Relaxed structures from a DFT study of these cases:
- ZrCl4 adsorbed on a full inhibitor layer of butanethiol (bound by BuSH → C4H9S* + ½ H2; 5.6 per nm²) on bare TiN(100)
- the reaction [C4H9S]* + ZrCl4 → Cl* + [C4H9S]ZrCl3 at a full inhibitor layer of butanethiol (bound by BuSH → C4H9S* + ½ H2; 5.6 per nm²) on bare TiN(100)
- the reaction ZrCl4 → ZrCl3* + Cl* at a full inhibitor layer of butanethiol (bound by BuSH → C4H9S* + ½ H2; 5.6 per nm²) on bare TiN(100)
- ZrCl4 adsorbed on a full inhibitor layer of butanethiol (bound by BuSH → C4H9S* + ½ H2; 5.6 per nm²), less one molecule per cell, on bare TiN(100)
- the reaction [C4H9S]* + ZrCl4 → Cl* + [C4H9S]ZrCl3* at a full inhibitor layer of butanethiol (bound by BuSH → C4H9S* + ½ H2; 5.6 per nm²), less one molecule per cell, on bare TiN(100)
- the reaction ZrCl4 → ZrCl3* + Cl* at a full inhibitor layer of butanethiol (bound by BuSH → C4H9S* + ½ H2; 5.6 per nm²), less one molecule per cell, on bare TiN(100)

They can include metastable forms and reference structures, such as a clean host or a free molecule. Learned potentials proposed many of the starting structures, and made any amorphous part.

A slab (C32ClH72N80S8Ti80), relaxed in r2SCAN+rVV10 with the first 80 atoms held:
273
Lattice="13.3585 0 0 0 13.3585 0 0 0 30" pbc="T T F"
N 0 0 6
N 6.679 0 6
Ti 4.676 0.668 6
Ti 11.355 0.668 6
N 2.672 1.336 6
N 9.351 1.336 6
Ti 0.668 2.004 6
Ti 7.347 2.004 6
N 5.343 2.672 6
N 12.023 2.672 6
Ti 3.34 3.34 6
Ti 10.019 3.34 6
N 1.336 4.008 6
N 8.015 4.008 6
Ti 6.011 4.676 6
Ti 12.691 4.676 6
N 4.008 5.343 6
N 10.687 5.343 6
Ti 2.004 6.011 6
Ti 8.683 6.011 6
N 0 6.679 6
N 6.679 6.679 6
Ti 4.676 7.347 6
Ti 11.355 7.347 6
N 2.672 8.015 6
N 9.351 8.015 6
Ti 0.668 8.683 6
Ti 7.347 8.683 6
N 5.343 9.351 6
N 12.023 9.351 6
Ti 3.34 10.019 6
Ti 10.019 10.019 6
N 1.336 10.687 6
N 8.015 10.687 6
Ti 6.011 11.355 6
Ti 12.691 11.355 6
N 4.008 12.023 6
N 10.687 12.023 6
Ti 2.004 12.691 6
Ti 8.683 12.691 6
Ti 0 0 8.112
Ti 6.679 0 8.112
N 4.676 0.668 8.112
N 11.355 0.668 8.112
Ti 2.672 1.336 8.112
Ti 9.351 1.336 8.112
N 0.668 2.004 8.112
N 7.347 2.004 8.112
Ti 5.343 2.672 8.112
Ti 12.023 2.672 8.112
N 3.34 3.34 8.112
N 10.019 3.34 8.112
Ti 1.336 4.008 8.112
Ti 8.015 4.008 8.112
N 6.011 4.676 8.112
N 12.691 4.676 8.112
Ti 4.008 5.343 8.112
Ti 10.687 5.343 8.112
N 2.004 6.011 8.112
N 8.683 6.011 8.112
Ti 0 6.679 8.112
Ti 6.679 6.679 8.112
N 4.676 7.347 8.112
N 11.355 7.347 8.112
Ti 2.672 8.015 8.112
Ti 9.351 8.015 8.112
N 0.668 8.683 8.112
N 7.347 8.683 8.112
Ti 5.343 9.351 8.112
Ti 12.023 9.351 8.112
N 3.34 10.019 8.112
N 10.019 10.019 8.112
Ti 1.336 10.687 8.112
Ti 8.015 10.687 8.112
N 6.011 11.355 8.112
N 12.691 11.355 8.112
Ti 4.008 12.023 8.112
Ti 10.687 12.023 8.112
N 2.004 12.691 8.112
N 8.683 12.691 8.112
Ti 4.687 0.649 10.222
Ti 11.379 0.663 10.224
N 2.666 1.337 10.244
N 9.354 1.335 10.248
Ti 0.624 1.996 10.234
Ti 7.336 2.03 10.225
Ti 3.358 3.349 10.245
Ti 10.045 3.328 10.238
N 1.335 3.998 10.247
Ti 5.992 4.664 10.234
Ti 12.688 4.668 10.222
N 10.682 5.345 10.236
Ti 1.986 6.016 10.221
Ti 8.667 6.022 10.209
Ti 4.688 7.338 10.235
Ti 11.343 7.36 10.218
Ti 0.683 8.693 10.225
Ti 7.335 8.685 10.237
Ti 3.335 10.002 10.229
Ti 10.032 10.036 10.222
Ti 6.031 11.363 10.225
Ti 12.67 11.353 10.239
Ti 2.012 12.669 10.213
Ti 8.689 12.68 10.238
N 6.69 0.011 10.271
N 5.338 2.663 10.27
N 12.02 2.671 10.258
N 8.017 4.016 10.269
N 3.995 5.346 10.27
N 6.675 6.671 10.269
N 13.346 6.685 10.259
N 2.677 8.002 10.27
N 9.341 8.03 10.26
N 12.03 9.346 10.268
N 5.34 9.355 10.267
N 1.331 10.686 10.262
N 8.024 10.682 10.275
N 4.018 12.006 10.265
N 10.687 12.032 10.265
N 0.011 13.344 10.28
Ti 2.676 1.339 12.226
Ti 9.367 1.346 12.241
Ti 1.311 4.003 12.245
Ti 10.687 5.339 12.221
N 8.731 6.051 12.242
N 10.083 10.051 12.242
N 2.068 12.708 12.229
N 4.622 0.62 12.265
N 11.374 0.668 12.281
N 7.411 2.046 12.271
N 5.942 4.638 12.299
N 12.684 4.699 12.337
N 1.917 5.982 12.269
N 11.278 7.328 12.259
N 4.729 7.373 12.277
N 0.726 8.709 12.268
N 7.276 8.652 12.29
N 3.279 9.98 12.286
N 12.642 11.323 12.296
N 6.084 11.393 12.259
N 8.666 12.702 12.335
Ti 6.674 0.037 12.379
N 0.678 1.985 12.385
Ti 5.352 2.648 12.386
N 3.328 3.332 12.424
N 10.018 3.348 12.366
Ti 8.005 4.039 12.375
Ti 3.992 5.333 12.382
Ti 6.691 6.653 12.375
Ti 13.345 6.7 12.365
Ti 2.685 7.974 12.365
Ti 9.329 8.033 12.376
Ti 12.037 9.322 12.357
Ti 5.345 9.362 12.379
Ti 1.349 10.7 12.386
Ti 8.044 10.681 12.377
Ti 4.035 11.983 12.363
Ti 0.021 13.318 12.369
Ti 12.041 2.654 12.519
Ti 10.697 12.046 12.489
S 6.148 1.433 14.528
S 7.647 5.418 14.532
S 3.575 6.627 14.52
S 12.925 7.947 14.504
S 8.971 9.381 14.484
S 4.972 10.717 14.509
S 1.097 12.009 14.517
H 4.123 0.164 14.828
Cl 10.544 12.435 14.756
S 12.137 2.624 14.882
H 9.746 3.001 14.89
H 10.764 6.951 14.923
H 1.393 5.724 15.055
H 5.504 4.556 15.219
H 6.795 8.623 15.215
H 2.836 9.822 15.204
H 3.459 2.534 15.283
H 10.63 4.471 15.253
H 12.485 10.889 15.332
C 4.73 0.806 15.477
C 10.581 3.4 15.471
C 11.685 7.075 15.509
C 2.329 5.866 15.611
C 6.456 4.734 15.73
H 12.088 6.079 15.721
C 7.765 8.781 15.698
C 3.8 9.988 15.697
C 0.071 11.2 15.78
H 2.703 4.879 15.9
H 6.843 3.762 16.047
H 4.197 9.006 15.967
C 3.869 1.902 16.086
H 8.116 7.808 16.05
H 0.602 10.291 16.079
H 5.136 0.154 16.256
H 2.124 0.665 16.274
H 1.684 7.699 16.511
H 7.24 10.717 16.471
H 9.085 1.448 16.599
H 5.874 6.623 16.572
H 10.892 8.766 16.56
H 3.116 11.787 16.648
H 12.724 13.04 16.629
H 4.488 2.56 16.705
H 1.372 3 16.798
C 2.102 6.74 16.837
C 11.389 7.82 16.801
C 7.659 9.776 16.846
C 2.731 1.314 16.915
C 10.311 3.173 16.949
C 6.265 5.661 16.92
C 3.648 10.872 16.928
H 10.729 1.065 17.046
C 13.19 12.11 16.972
H 9.499 3.855 17.237
H 8.666 10.013 17.21
C 9.9 1.742 17.272
H 9.606 6.701 17.256
H 3.072 6.961 17.297
H 12.334 8.08 17.29
H 4.641 11.179 17.273
H 0.215 5.882 17.428
H 7.238 5.863 17.384
H 0.792 12.386 17.421
H 11.187 3.461 17.543
H 4.343 4.894 17.506
C 1.847 2.371 17.555
H 5.8 9.037 17.637
H 11.329 11.23 17.576
H 3.159 0.668 17.691
H 1.92 9.87 17.74
C 10.534 7 17.759
C 1.189 6.104 17.878
C 5.321 5.076 17.966
H 11.058 6.067 18.001
C 6.813 9.245 17.997
C 12.307 11.443 18.022
H 1.045 1.915 18.141
C 2.919 10.174 18.071
H 2.428 3.013 18.223
H 1.606 5.14 18.184
H 5.694 4.097 18.287
H 7.218 8.283 18.33
H 3.447 9.246 18.322
H 12.739 10.473 18.298
C 9.453 1.576 18.717
H 0.59 7.964 18.831
H 9.687 8.689 18.823
H 9.167 0.544 18.93
H 8.592 2.214 18.934
H 4.782 6.968 18.883
H 6.365 11.183 18.865
C 10.218 7.759 19.041
H 11.729 13.282 19.006
C 1.011 6.992 19.103
H 2.269 11.975 19.091
C 5.158 5.985 19.177
C 6.759 10.211 19.172
C 2.806 11.049 19.312
C 12.143 12.305 19.266
H 10.249 1.851 19.414
H 1.972 7.18 19.589
H 11.136 8.023 19.571
H 7.759 10.38 19.582
H 6.115 6.141 19.681
H 9.597 7.17 19.718
H 3.795 11.323 19.687
H 0.347 6.534 19.838
H 13.106 12.473 19.754
H 4.461 5.563 19.905
H 6.127 9.831 19.978
H 11.475 11.842 19.994
H 2.271 10.538 20.115

A molecule (C4Cl3H9SZr), relaxed in r2SCAN+rVV10:
18
C4Cl3H9SZr
C -0.412 -1.784 2.248
C -0.786 -1.14 0.92
C -0.215 0.268 0.784
C -0.587 0.901 -0.545
S 0.137 2.583 -0.756
H 0.672 -1.85 2.357
H -0.795 -1.2 3.087
H -0.818 -2.792 2.328
H -1.875 -1.105 0.817
H -0.417 -1.757 0.093
H -0.579 0.904 1.595
H 0.874 0.236 0.873
H -1.666 1.009 -0.669
H -0.279 0.221 -1.363
Zr 1.383 1.59 -2.529
Cl 2.637 -0.209 -1.684
Cl -0.068 0.868 -4.225
Cl 2.795 3.258 -3.332
